Relaxed structures from a DFT study of Ti on Si's site at the Si core of the basal 30° Shockley partial in SiC (P63mc)

They can include metastable forms and reference structures, such as a clean host or a free molecule. Learned potentials proposed many of the starting structures, and made any amorphous part.

The defect in the dipole's cell (C448Si447Ti, charge -1, net moment 1 μB), relaxed in r2SCAN:
896
Lattice="19.1785 -20.1684 -0.681 18.2296 20.1684 0.7312 0 0 12.3107" pbc="T T T"
Si 11.868 0.267 0.045
Si 20.81 -2.199 0.127
Si 26.176 -2.138 0.146
C 15.393 -0.33 0.085
C 17.273 -17.956 0.198
Si 20.835 -17.333 0.199
C 20.891 -5.353 0.234
Si 19.102 -4.728 0.224
C 19.044 -2.833 0.154
C 24.395 -2.797 0.181
Si 15.489 -2.219 0.191
C 15.554 -15.433 0.292
C 20.888 -15.442 0.251
Si 19.113 -14.809 0.263
C 19.141 -12.913 0.292
C 24.502 -12.926 0.312
Si 15.585 -12.289 0.328
Si 20.925 -12.289 0.291
C 15.592 -10.403 0.326
C 20.931 -10.398 0.299
Si 17.368 -9.772 0.301
Si 22.713 -9.761 0.318
C 17.36 -7.879 0.281
C 22.703 -7.861 0.309
Si 15.582 -7.261 0.297
Si 20.917 -7.243 0.277
C 15.56 -5.375 0.269
C 26.268 -5.304 0.345
Si 13.781 -4.756 0.31
Si 24.465 -4.692 0.266
C 13.74 -2.863 0.274
Si 10.249 -2.318 0.337
C 13.806 -12.902 0.368
C 10.257 -10.391 0.429
C 26.288 -10.402 0.379
Si 12.037 -9.775 0.377
Si 28.071 -9.76 0.445
C 12.033 -7.892 0.356
Si 10.253 -7.286 0.418
Si 26.28 -7.207 0.383
C 10.25 -5.414 0.421
C 28.065 -7.849 0.471
Si 8.48 -4.785 0.496
C 8.487 -2.906 0.536
C 31.689 -5.357 0.6
Si 29.918 -4.674 0.563
Si 8.668 0.249 0.593
C 3.224 -2.845 0.669
Si 5 -2.221 0.652
Si 31.8 -2.188 0.729
C 30.078 -2.832 0.755
C 5.076 -0.327 0.75
Si 3.327 0.313 0.78
Si 35.424 0.32 0.846
C 31.898 -0.287 0.862
Si 30.151 0.367 0.934
C 3.427 2.203 0.875
Si 7.051 2.789 0.938
C 8.848 2.115 0.989
Si 33.739 2.844 0.97
C 7.09 4.686 0.995
Si 5.303 5.34 0.964
Si 7.112 7.864 1.038
C 30.216 2.266 1.053
Si 10.698 5.299 1.121
Si 32.017 5.375 1.076
C 10.69 7.213 1.122
Si 28.484 2.972 1.154
C 28.491 4.832 1.171
Si 26.711 5.42 1.243
C 26.708 7.299 1.234
Si 12.472 7.856 1.204
Si 28.488 7.903 1.175
C 12.465 9.756 1.214
Si 24.928 10.398 1.229
C 24.93 12.28 1.224
Si 12.476 12.927 1.248
C 24.996 2.255 1.319
C 12.497 4.685 1.257
C 23.181 4.754 1.323
Si 16.077 5.35 1.327
Si 21.405 5.372 1.342
C 16.053 7.245 1.283
C 21.384 7.265 1.31
Si 17.829 7.876 1.304
Si 23.154 7.896 1.285
C 17.82 9.764 1.293
C 23.15 9.776 1.267
Si 14.25 10.391 1.261
Si 19.598 10.399 1.293
C 14.258 12.288 1.283
C 19.607 12.292 1.301
Si 17.83 12.915 1.31
Si 23.16 12.908 1.271
C 17.86 14.804 1.342
C 23.177 14.791 1.302
Si 16.086 15.439 1.343
Si 21.413 15.431 1.339
Si 25.076 0.352 1.431
C 14.34 2.19 1.421
C 19.704 2.216 1.426
Si 12.524 2.788 1.353
Si 17.918 2.837 1.425
Si 23.224 2.863 1.372
C 17.865 4.726 1.357
C 16.145 17.335 1.408
Si 17.928 17.963 1.422
C 23.337 -0.294 1.522
Si 19.805 0.32 1.531
C 18.009 19.86 1.501
C 18.055 -0.321 1.571
Si 14.451 0.299 1.598
C 19.934 -17.959 1.725
Si 18.167 -17.329 1.745
C 16.389 -2.846 1.729
C 21.715 -2.821 1.69
Si 18.146 -2.21 1.681
Si 23.487 -2.179 1.681
C 12.661 -0.351 1.693
C 18.216 -15.439 1.798
Si 16.446 -14.806 1.83
Si 21.792 -14.815 1.799
C 21.818 -12.916 1.828
Si 18.251 -12.29 1.836
Si 23.606 -12.293 1.848
C 18.259 -10.402 1.839
Si 20.038 -9.768 1.835
C 14.694 -7.881 1.845
C 20.028 -7.872 1.818
Si 18.246 -7.253 1.812
C 18.221 -5.365 1.775
C 23.574 -5.335 1.808
Si 16.439 -4.739 1.789
Si 21.777 -4.717 1.767
C 27.226 -2.715 1.775
Si 12.827 -2.234 1.806
C 16.471 -12.912 1.858
Si 12.925 -12.276 1.918
C 12.928 -10.397 1.908
C 23.608 -10.397 1.864
Si 14.702 -9.772 1.867
Si 25.393 -9.758 1.908
C 25.384 -7.849 1.911
Si 12.913 -7.267 1.883
Si 23.595 -7.228 1.852
C 12.893 -5.38 1.866
Si 11.113 -4.758 1.943
Si 27.198 -4.647 1.877
Si 9.365 -9.776 1.976
C 9.363 -7.899 1.963
Si 7.59 -7.277 2.023
Si 28.965 -7.217 2.029
C 7.599 -5.401 2.046
C 28.977 -5.32 2.048
C 11.066 -2.832 1.95
Si 5.84 -4.75 2.106
Si 7.666 -2.259 2.118
Si 32.593 -4.714 2.164
C 5.879 -2.856 2.165
Si 2.352 -2.209 2.219
Si 29.095 -2.149 2.16
C 7.828 -0.367 2.196
C 32.684 -2.821 2.261
Si 34.457 -2.2 2.286
C 2.424 -0.313 2.297
Si 0.67 0.319 2.321
Si 6.026 0.288 2.279
C 34.535 -0.303 2.379
Si 32.772 0.333 2.417
Si 27.637 0.549 2.361
C 6.126 2.175 2.445
Si 4.344 2.821 2.431
C 29.282 -0.279 2.481
C 32.853 2.225 2.511
C 4.395 4.713 2.488
Si 9.781 2.729 2.619
Si 31.099 2.871 2.583
C 9.791 4.646 2.624
C 31.13 4.76 2.627
Si 8.001 5.311 2.558
C 8.008 7.222 2.582
Si 9.792 7.853 2.65
C 27.62 2.372 2.718
Si 29.372 5.419 2.701
C 29.377 7.298 2.708
C 9.787 9.758 2.675
Si 11.57 10.397 2.744
Si 25.853 2.917 2.828
C 25.827 4.792 2.801
Si 13.395 5.331 2.798
Si 24.055 5.396 2.845
C 13.375 7.232 2.759
C 18.721 7.255 2.85
C 24.043 7.282 2.822
Si 15.155 7.867 2.81
Si 20.494 7.884 2.846
Si 25.818 7.902 2.779
C 15.145 9.759 2.807
C 20.487 9.77 2.83
C 25.816 9.777 2.76
Si 16.927 10.395 2.829
Si 22.263 10.402 2.811
C 11.57 12.302 2.771
C 16.936 12.29 2.844
C 22.27 12.29 2.812
Si 15.156 12.917 2.832
Si 20.498 12.915 2.841
C 11.607 2.136 2.895
C 22.353 2.231 2.93
Si 15.239 2.825 2.948
C 15.19 4.714 2.866
C 20.526 4.736 2.893
Si 18.746 5.361 2.889
C 15.189 14.806 2.867
C 20.522 14.801 2.872
Si 18.753 15.436 2.891
C 26.048 -0.247 2.988
Si 22.444 0.336 3.041
C 17.036 2.206 2.973
Si 20.576 2.847 2.951
C 18.803 17.33 2.951
C 15.401 -0.334 3.128
C 20.694 -0.31 3.088
Si 17.147 0.311 3.085
C 19.042 -2.834 3.235
C 24.447 -2.786 3.244
Si 20.807 -2.198 3.207
C 17.275 -17.955 3.278
Si 20.837 -17.333 3.275
C 20.889 -15.442 3.328
Si 19.113 -14.81 3.341
C 15.56 -5.376 3.343
C 20.889 -5.355 3.313
Si 19.1 -4.729 3.303
Si 24.479 -4.688 3.34
C 13.74 -2.867 3.331
Si 15.488 -2.222 3.255
Si 26.245 -2.117 3.251
Si 11.791 0.256 3.294
C 15.555 -15.432 3.371
C 13.808 -12.9 3.447
C 19.141 -12.914 3.37
C 24.499 -12.924 3.389
Si 15.586 -12.288 3.404
Si 20.925 -12.29 3.368
C 15.592 -10.403 3.4
C 20.93 -10.399 3.377
Si 17.368 -9.772 3.378
Si 22.712 -9.763 3.396
C 12.033 -7.892 3.434
C 17.36 -7.88 3.357
C 22.701 -7.864 3.386
Si 15.582 -7.261 3.374
Si 20.915 -7.244 3.355
C 26.282 -5.296 3.415
Si 13.781 -4.758 3.382
C 10.257 -10.389 3.508
C 26.287 -10.404 3.456
Si 12.037 -9.775 3.453
Si 28.07 -9.765 3.523
C 28.065 -7.856 3.548
Si 10.253 -7.287 3.486
Si 26.284 -7.207 3.457
C 10.248 -5.416 3.492
Si 8.477 -4.791 3.585
Si 29.894 -4.69 3.623
C 8.475 -2.917 3.647
Si 10.229 -2.316 3.597
C 31.676 -5.346 3.676
C 3.226 -2.844 3.74
C 29.945 -2.797 3.722
Si 5.002 -2.221 3.721
Si 31.762 -2.186 3.788
C 5.085 -0.326 3.794
Si 3.331 0.312 3.837
Si 8.594 0.263 3.842
C 31.868 -0.289 3.949
Si 35.429 0.322 3.926
Si 30.107 0.356 4.024
C 3.43 2.202 3.95
Si 7.036 2.804 4.023
Si 5.3 5.344 4.042
C 8.813 2.139 4.085
C 30.209 2.247 4.125
Si 33.742 2.846 4.051
C 7.082 4.696 4.074
Si 7.111 7.862 4.115
C 10.218 -0.506 4.159
Si 28.476 2.927 4.24
Si 10.7 5.299 4.195
Si 32.02 5.377 4.157
C 10.691 7.213 4.197
C 12.503 4.689 4.328
C 28.487 4.805 4.252
Si 26.713 5.414 4.322
C 26.71 7.295 4.312
Si 12.473 7.855 4.281
Si 28.488 7.905 4.254
C 12.465 9.754 4.292
C 23.151 9.776 4.344
Si 14.249 10.392 4.339
Si 24.928 10.399 4.306
C 24.931 12.281 4.301
Si 12.472 12.929 4.324
Si 23.161 12.908 4.346
C 24.996 2.261 4.391
Si 12.537 2.797 4.424
Si 23.224 2.864 4.446
C 17.863 4.725 4.435
C 23.182 4.754 4.4
Si 16.076 5.349 4.405
Si 21.405 5.372 4.419
C 16.052 7.245 4.361
C 21.384 7.265 4.387
Si 17.828 7.876 4.382
Si 23.155 7.896 4.362
C 17.819 9.765 4.371
Si 19.598 10.398 4.371
C 14.255 12.292 4.36
C 19.607 12.291 4.379
Si 17.83 12.915 4.388
C 17.86 14.804 4.421
C 23.178 14.792 4.375
Si 16.088 15.439 4.422
Si 21.413 15.431 4.414
Si 25.112 0.365 4.495
C 14.356 2.192 4.493
C 19.7 2.216 4.504
Si 17.914 2.835 4.503
C 16.155 17.333 4.494
Si 17.934 17.964 4.505
C 23.358 -0.289 4.58
Si 19.793 0.32 4.609
C 18.011 19.86 4.582
Si 23.505 -2.175 4.746
C 12.846 -0.366 4.749
C 18.036 -0.319 4.651
Si 14.536 0.298 4.66
C 19.937 -17.959 4.803
Si 18.169 -17.33 4.824
Si 21.781 -4.717 4.841
C 16.376 -2.842 4.807
C 21.728 -2.82 4.759
Si 18.136 -2.209 4.758
C 18.218 -15.439 4.876
Si 16.447 -14.806 4.909
Si 21.789 -14.811 4.877
C 16.471 -12.911 4.936
C 21.817 -12.914 4.906
Si 18.251 -12.29 4.914
Si 23.605 -12.293 4.927
C 18.258 -10.402 4.916
C 23.608 -10.398 4.942
Si 14.707 -9.778 4.945
Si 20.037 -9.769 4.912
C 14.704 -7.894 4.923
C 20.025 -7.873 4.895
Si 18.244 -7.253 4.89
Si 23.595 -7.23 4.926
C 12.927 -5.419 4.943
C 18.217 -5.365 4.852
C 23.577 -5.336 4.878
Si 16.433 -4.738 4.867
C 27.196 -2.73 4.876
Si 12.872 -2.261 4.88
Si 12.925 -12.275 4.995
C 12.928 -10.396 4.986
Si 25.393 -9.759 4.984
C 9.366 -7.891 5.041
C 25.385 -7.849 4.985
Si 12.93 -7.287 4.961
Si 11.154 -4.838 5.018
Si 27.187 -4.656 4.966
C 11.166 -3.008 5.02
Si 9.366 -9.772 5.055
Si 7.589 -7.279 5.102
Si 28.963 -7.222 5.106
C 7.592 -5.405 5.126
C 28.972 -5.323 5.122
Si 5.831 -4.756 5.185
Si 32.585 -4.72 5.241
C 5.846 -2.869 5.245
Si 7.603 -2.251 5.2
Si 29.026 -2.145 5.228
C 32.648 -2.827 5.317
Si 2.361 -2.209 5.298
C 7.616 -0.357 5.296
Si 34.442 -2.201 5.354
C 2.443 -0.313 5.374
Si 0.679 0.318 5.4
Si 5.93 0.304 5.37
C 29.165 -0.26 5.533
C 34.533 -0.305 5.451
Si 32.775 0.328 5.487
C 6.102 2.189 5.526
Si 4.334 2.832 5.511
C 32.852 2.221 5.586
C 4.389 4.721 5.566
Si 8.002 5.312 5.635
Si 9.8 2.742 5.686
Si 31.097 2.861 5.656
C 9.797 4.654 5.701
C 31.129 4.753 5.701
C 8.008 7.222 5.66
Si 9.793 7.851 5.727
C 27.59 2.372 5.788
Si 29.373 5.418 5.771
C 13.374 7.229 5.837
C 29.378 7.297 5.782
C 9.787 9.754 5.752
C 25.817 9.779 5.837
Si 11.569 10.396 5.821
C 11.569 12.301 5.848
C 10.245 -0.515 5.899
Si 25.837 2.925 5.902
C 15.189 4.713 5.947
C 25.822 4.797 5.88
Si 13.393 5.327 5.879
Si 24.052 5.399 5.923
C 18.722 7.255 5.927
C 24.042 7.284 5.899
Si 15.154 7.867 5.888
Si 20.495 7.884 5.924
Si 25.819 7.902 5.856
C 15.144 9.759 5.884
C 20.488 9.77 5.908
Si 16.926 10.395 5.907
Si 22.264 10.402 5.888
C 16.935 12.29 5.921
C 22.272 12.291 5.89
Si 15.154 12.917 5.909
Si 20.499 12.915 5.918
C 15.184 14.807 5.943
C 20.524 14.802 5.95
C 25.944 -0.285 6.043
C 11.638 2.155 5.954
C 22.356 2.23 6.005
Si 15.235 2.824 6.029
Si 20.578 2.847 6.027
C 20.527 4.736 5.97
Si 18.746 5.361 5.966
Si 18.756 15.437 5.969
C 18.812 17.331 6.03
Si 22.452 0.334 6.106
C 17.033 2.207 6.055
C 15.392 -0.33 6.24
C 20.699 -0.311 6.158
Si 11.869 0.266 6.201
Si 17.143 0.312 6.183
Si 27.59 0.55 6.151
C 19.041 -2.834 6.305
C 24.421 -2.802 6.323
Si 15.488 -2.219 6.346
Si 20.806 -2.2 6.275
Si 26.205 -2.143 6.336
C 17.273 -17.957 6.355
Si 20.836 -17.332 6.355
C 15.554 -15.434 6.448
C 20.888 -15.442 6.407
Si 19.114 -14.809 6.419
C 19.141 -12.914 6.448
Si 20.925 -12.29 6.446
C 17.36 -7.88 6.436
Si 20.915 -7.245 6.431
C 15.559 -5.376 6.424
C 20.889 -5.355 6.386
Si 19.1 -4.729 6.377
Si 24.468 -4.698 6.418
C 13.739 -2.863 6.429
C 13.807 -12.903 6.524
C 24.501 -12.927 6.467
Si 15.585 -12.289 6.483
C 15.592 -10.403 6.481
C 20.93 -10.399 6.454
C 26.286 -10.407 6.533
Si 12.037 -9.775 6.533
Si 17.368 -9.773 6.456
Si 22.712 -9.763 6.473
C 12.033 -7.892 6.512
C 22.701 -7.864 6.461
Si 15.581 -7.261 6.452
Si 26.281 -7.212 6.535
C 26.273 -5.304 6.494
Si 13.78 -4.756 6.465
Si 10.25 -2.318 6.492
C 10.257 -10.391 6.585
Si 28.069 -9.768 6.6
C 28.062 -7.862 6.623
Si 10.253 -7.286 6.573
C 10.25 -5.414 6.577
Si 8.48 -4.785 6.652
Si 29.891 -4.697 6.693
C 8.488 -2.906 6.691
C 29.935 -2.803 6.747
Si 8.668 0.249 6.747
C 31.674 -5.35 6.754
C 3.226 -2.845 6.825
Si 5.001 -2.221 6.808
Si 31.753 -2.197 6.859
C 5.077 -0.327 6.906
Si 3.328 0.313 6.936
C 31.88 -0.3 7.008
Si 35.423 0.32 7.003
C 3.428 2.203 7.031
Si 30.138 0.336 7.092
C 8.848 2.116 7.144
Si 7.051 2.788 7.094
Si 33.739 2.842 7.128
Si 5.303 5.339 7.12
C 30.202 2.24 7.195
C 7.09 4.685 7.151
Si 32.018 5.373 7.233
Si 7.111 7.861 7.192
Si 28.479 2.964 7.31
C 28.491 4.824 7.326
Si 10.698 5.299 7.276
C 10.69 7.213 7.277
Si 28.488 7.902 7.331
C 12.497 4.684 7.413
Si 26.711 5.417 7.399
C 16.053 7.246 7.438
C 26.709 7.296 7.389
Si 12.472 7.855 7.359
Si 23.155 7.895 7.44
C 12.465 9.753 7.369
C 17.82 9.765 7.448
C 23.151 9.776 7.422
Si 14.249 10.392 7.417
Si 19.598 10.399 7.448
Si 24.928 10.398 7.384
C 14.255 12.291 7.438
C 24.93 12.28 7.38
Si 12.472 12.927 7.404
Si 23.161 12.908 7.426
C 24.994 2.253 7.471
Si 12.524 2.787 7.508
Si 23.222 2.863 7.525
C 17.865 4.726 7.513
C 23.181 4.753 7.477
Si 16.077 5.35 7.482
Si 21.405 5.372 7.497
C 21.384 7.264 7.465
Si 17.829 7.876 7.459
C 19.607 12.292 7.456
Si 17.83 12.915 7.465
C 17.859 14.804 7.497
C 23.178 14.791 7.457
Si 16.086 15.439 7.498
Si 21.414 15.431 7.495
Si 25.066 0.349 7.587
C 14.34 2.19 7.576
C 19.704 2.216 7.581
Si 17.917 2.837 7.58
C 16.147 17.333 7.561
Si 17.93 17.963 7.577
C 18.055 -0.321 7.726
C 23.33 -0.298 7.67
Si 19.804 0.32 7.685
C 18.008 19.86 7.657
C 21.705 -2.825 7.831
Si 18.145 -2.21 7.835
Si 23.473 -2.186 7.819
C 12.662 -0.351 7.848
Si 14.451 0.299 7.753
C 19.934 -17.959 7.88
Si 18.167 -17.33 7.901
C 18.221 -5.365 7.93
Si 16.439 -4.739 7.944
Si 21.774 -4.719 7.917
C 16.389 -2.846 7.884
C 27.189 -2.73 7.946
C 18.217 -15.439 7.953
Si 16.446 -14.807 7.985
Si 21.792 -14.815 7.954
C 16.472 -12.913 8.013
C 21.818 -12.917 7.983
Si 18.251 -12.29 7.991
Si 23.605 -12.294 8.004
C 18.259 -10.402 7.994
C 23.607 -10.399 8.019
Si 14.702 -9.772 8.023
Si 20.038 -9.768 7.99
C 14.694 -7.881 8.001
C 20.028 -7.873 7.973
Si 12.913 -7.267 8.038
Si 18.246 -7.253 7.967
Si 23.593 -7.233 8.004
C 12.893 -5.38 8.021
C 23.569 -5.341 7.955
Si 27.183 -4.66 8.043
Si 12.827 -2.234 7.961
Si 12.924 -12.277 8.073
C 12.927 -10.398 8.063
Si 9.365 -9.776 8.132
Si 25.391 -9.762 8.061
C 9.363 -7.899 8.118
C 25.381 -7.857 8.061
Si 11.114 -4.758 8.099
C 11.066 -2.832 8.106
Si 7.59 -7.277 8.178
Si 28.961 -7.226 8.18
C 7.6 -5.401 8.201
C 28.966 -5.335 8.188
Si 5.84 -4.75 8.262
Si 32.587 -4.721 8.32
C 5.879 -2.856 8.321
Si 7.667 -2.259 8.273
Si 29.057 -2.176 8.303
C 32.658 -2.828 8.386
Si 2.352 -2.209 8.374
Si 34.441 -2.203 8.427
C 7.829 -0.367 8.351
Si 6.027 0.288 8.434
C 2.424 -0.313 8.452
C 34.525 -0.306 8.53
Si 0.669 0.318 8.477
Si 27.63 0.534 8.514
C 29.267 -0.304 8.639
Si 32.758 0.323 8.575
C 6.127 2.175 8.601
Si 4.345 2.82 8.587
C 4.395 4.713 8.643
C 32.847 2.217 8.661
Si 31.09 2.856 8.737
Si 8.001 5.311 8.714
C 8.008 7.222 8.737
Si 9.781 2.729 8.774
C 9.791 4.647 8.78
C 31.127 4.751 8.776
Si 9.792 7.853 8.806
C 9.786 9.756 8.832
C 27.616 2.36 8.871
Si 29.371 5.414 8.857
C 13.375 7.232 8.914
C 29.377 7.295 8.862
Si 25.819 7.901 8.934
C 25.816 9.777 8.915
Si 11.569 10.395 8.899
C 11.569 12.298 8.926
Si 25.851 2.913 8.983
C 15.191 4.714 9.021
C 20.526 4.736 9.048
C 25.827 4.79 8.955
Si 13.395 5.331 8.954
Si 18.746 5.36 9.044
Si 24.055 5.395 9.001
C 18.721 7.255 9.005
C 24.043 7.281 8.977
Si 15.155 7.866 8.965
Si 20.494 7.884 9.001
C 15.146 9.757 8.961
C 20.487 9.77 8.985
Si 16.927 10.394 8.984
Si 22.263 10.402 8.966
C 16.936 12.29 8.998
C 22.27 12.29 8.967
Si 15.155 12.915 8.988
Si 20.498 12.914 8.996
C 15.186 14.805 9.02
C 20.521 14.801 9.027
Si 18.753 15.436 9.046
C 26.031 -0.254 9.132
C 11.607 2.136 9.051
C 17.036 2.206 9.129
C 22.354 2.23 9.084
Si 15.239 2.825 9.104
Si 20.577 2.846 9.106
C 18.803 17.329 9.106
C 20.693 -0.312 9.242
Si 17.148 0.31 9.241
Si 22.443 0.333 9.195
C 15.402 -0.334 9.284
C 17.272 -17.956 9.431
Si 20.837 -17.333 9.43
C 19.04 -2.834 9.388
C 24.387 -2.793 9.373
Si 15.489 -2.222 9.411
Si 20.805 -2.2 9.358
Si 26.171 -2.14 9.394
Si 11.791 0.255 9.449
C 15.554 -15.434 9.524
C 20.889 -15.442 9.484
Si 19.113 -14.81 9.496
C 19.141 -12.914 9.525
C 24.499 -12.923 9.545
Si 20.925 -12.29 9.523
C 20.93 -10.399 9.532
Si 17.368 -9.772 9.533
C 17.361 -7.879 9.512
C 22.702 -7.864 9.541
Si 15.582 -7.262 9.529
Si 20.916 -7.244 9.51
C 15.561 -5.376 9.499
C 20.889 -5.354 9.467
Si 13.782 -4.758 9.538
Si 19.1 -4.729 9.457
Si 24.464 -4.692 9.488
C 13.741 -2.867 9.486
C 13.807 -12.903 9.601
Si 15.585 -12.289 9.559
C 15.592 -10.404 9.556
C 26.287 -10.403 9.612
Si 12.037 -9.775 9.609
Si 22.713 -9.763 9.551
C 12.033 -7.893 9.589
Si 10.253 -7.288 9.641
Si 26.277 -7.216 9.608
C 10.248 -5.416 9.647
C 26.262 -5.322 9.558
C 10.257 -10.39 9.662
Si 28.07 -9.762 9.681
C 28.064 -7.851 9.706
Si 8.477 -4.791 9.741
Si 29.91 -4.71 9.748
C 30.001 -2.876 9.734
C 31.689 -5.369 9.832
C 8.475 -2.917 9.802
Si 10.229 -2.316 9.753
C 3.225 -2.844 9.896
Si 5.002 -2.221 9.877
Si 31.741 -2.2 9.931
C 5.086 -0.326 9.949
Si 3.331 0.312 9.992
Si 8.594 0.264 9.997
C 31.861 -0.301 10.103
Si 35.424 0.32 10.079
C 3.43 2.202 10.106
Si 30.092 0.324 10.212
C 8.813 2.14 10.241
Si 7.037 2.804 10.179
Si 33.738 2.843 10.203
C 7.082 4.696 10.23
Si 5.3 5.344 10.198
C 10.218 -0.507 10.315
C 30.208 2.238 10.273
Si 32.018 5.373 10.308
Si 7.111 7.863 10.27
Si 28.476 2.918 10.397
C 28.486 4.8 10.406
Si 10.7 5.3 10.351
C 10.69 7.213 10.353
Si 12.473 7.856 10.438
Si 28.487 7.904 10.409
C 12.465 9.755 10.448
C 24.996 2.263 10.547
C 12.503 4.689 10.484
Si 26.713 5.412 10.477
C 16.052 7.244 10.516
C 21.384 7.265 10.542
C 26.71 7.294 10.467
Si 17.828 7.876 10.537
Si 23.154 7.896 10.517
C 17.82 9.764 10.526
C 23.151 9.776 10.499
Si 14.251 10.389 10.494
Si 19.598 10.398 10.526
Si 24.928 10.399 10.461
C 14.259 12.284 10.516
C 19.607 12.291 10.534
C 24.931 12.281 10.456
Si 12.478 12.92 10.481
Si 17.83 12.915 10.543
Si 23.161 12.908 10.502
C 23.177 14.792 10.53
Si 25.111 0.368 10.648
C 14.356 2.192 10.648
Si 12.537 2.798 10.579
Si 23.225 2.864 10.601
C 17.864 4.725 10.591
C 23.181 4.754 10.555
Si 16.076 5.349 10.56
Si 21.405 5.372 10.574
C 17.859 14.803 10.575
Si 16.086 15.438 10.575
Si 21.413 15.431 10.57
C 16.145 17.332 10.638
C 23.356 -0.289 10.735
C 19.702 2.215 10.66
Si 17.915 2.835 10.659
Si 17.928 17.963 10.655
C 18.008 19.859 10.735
C 18.038 -0.32 10.807
Si 14.536 0.298 10.815
Si 19.795 0.319 10.765
C 21.717 -2.82 10.916
Si 18.139 -2.209 10.915
Si 23.49 -2.177 10.899
C 12.846 -0.366 10.905
C 19.936 -17.96 10.957
Si 18.168 -17.331 10.978
C 18.217 -15.439 11.031
Si 21.789 -14.811 11.033
Si 18.245 -7.252 11.045
C 18.218 -5.364 11.009
C 23.574 -5.334 11.036
Si 16.434 -4.738 11.023
Si 21.779 -4.716 10.997
C 16.378 -2.842 10.963
C 26.981 -2.79 10.954
Si 12.873 -2.261 11.035
Si 16.446 -14.807 11.062
C 16.471 -12.912 11.091
C 21.817 -12.914 11.061
Si 12.924 -12.276 11.149
Si 18.251 -12.29 11.069
Si 23.605 -12.293 11.082
C 12.928 -10.396 11.141
C 18.258 -10.402 11.072
C 23.608 -10.397 11.098
Si 14.707 -9.778 11.1
Si 20.037 -9.768 11.068
Si 25.392 -9.758 11.141
C 14.705 -7.894 11.078
C 20.027 -7.872 11.052
C 25.384 -7.85 11.143
Si 12.93 -7.287 11.116
Si 23.596 -7.228 11.083
C 12.927 -5.419 11.099
Si 27.14 -4.647 11.105
Si 9.366 -9.772 11.21
C 9.366 -7.891 11.196
Si 11.154 -4.838 11.173
C 11.167 -3.009 11.175
Si 7.589 -7.279 11.257
Si 28.961 -7.198 11.264
C 7.592 -5.405 11.281
C 28.967 -5.28 11.276
Si 5.83 -4.756 11.34
Si 32.588 -4.723 11.395
C 5.846 -2.87 11.4
Si 7.603 -2.251 11.355
Ti 28.956 -2.26 11.434
C 32.652 -2.829 11.467
Si 2.358 -2.209 11.452
Si 34.439 -2.203 11.503
C 7.616 -0.357 11.452
C 2.442 -0.313 11.528
Si 5.93 0.304 11.525
C 34.534 -0.306 11.605
Si 0.677 0.317 11.553
Si 32.774 0.326 11.641
C 6.102 2.189 11.681
C 32.851 2.221 11.738
Si 4.334 2.832 11.667
C 4.389 4.721 11.721
C 29.191 -0.179 11.752
Si 9.8 2.742 11.842
Si 31.095 2.862 11.807
Si 8.003 5.313 11.791
C 8.008 7.223 11.815
C 27.585 2.381 11.949
C 9.797 4.654 11.857
C 31.129 4.755 11.853
Si 29.372 5.418 11.924
C 29.378 7.297 11.936
Si 9.793 7.853 11.883
C 9.787 9.757 11.909
C 25.819 4.801 12.036
Si 13.393 5.328 12.035
C 13.374 7.229 11.993
Si 15.154 7.865 12.043
Si 25.818 7.903 12.011
C 15.146 9.756 12.04
C 25.817 9.779 11.992
Si 11.567 10.4 11.977
Si 22.264 10.402 12.043
C 11.567 12.306 12.005
C 22.271 12.291 12.045
C 10.245 -0.515 12.055
C 11.638 2.155 12.11
Si 25.837 2.929 12.059
C 15.189 4.713 12.102
C 20.528 4.736 12.125
Si 18.747 5.36 12.122
Si 24.051 5.401 12.078
C 18.722 7.255 12.082
C 24.041 7.286 12.055
Si 20.495 7.884 12.079
C 20.488 9.77 12.063
Si 16.927 10.394 12.062
C 16.937 12.289 12.077
Si 15.156 12.915 12.065
Si 20.498 12.915 12.073
C 15.188 14.805 12.098
C 20.523 14.802 12.105
Si 18.754 15.436 12.124
C 25.945 -0.275 12.195
C 17.034 2.206 12.211
C 22.358 2.23 12.161
Si 15.235 2.824 12.184
Si 20.579 2.846 12.183
C 18.806 17.331 12.183
C 20.702 -0.311 12.316
Si 17.144 0.312 12.339
Si 22.456 0.334 12.264
Si 27.602 0.556 12.322
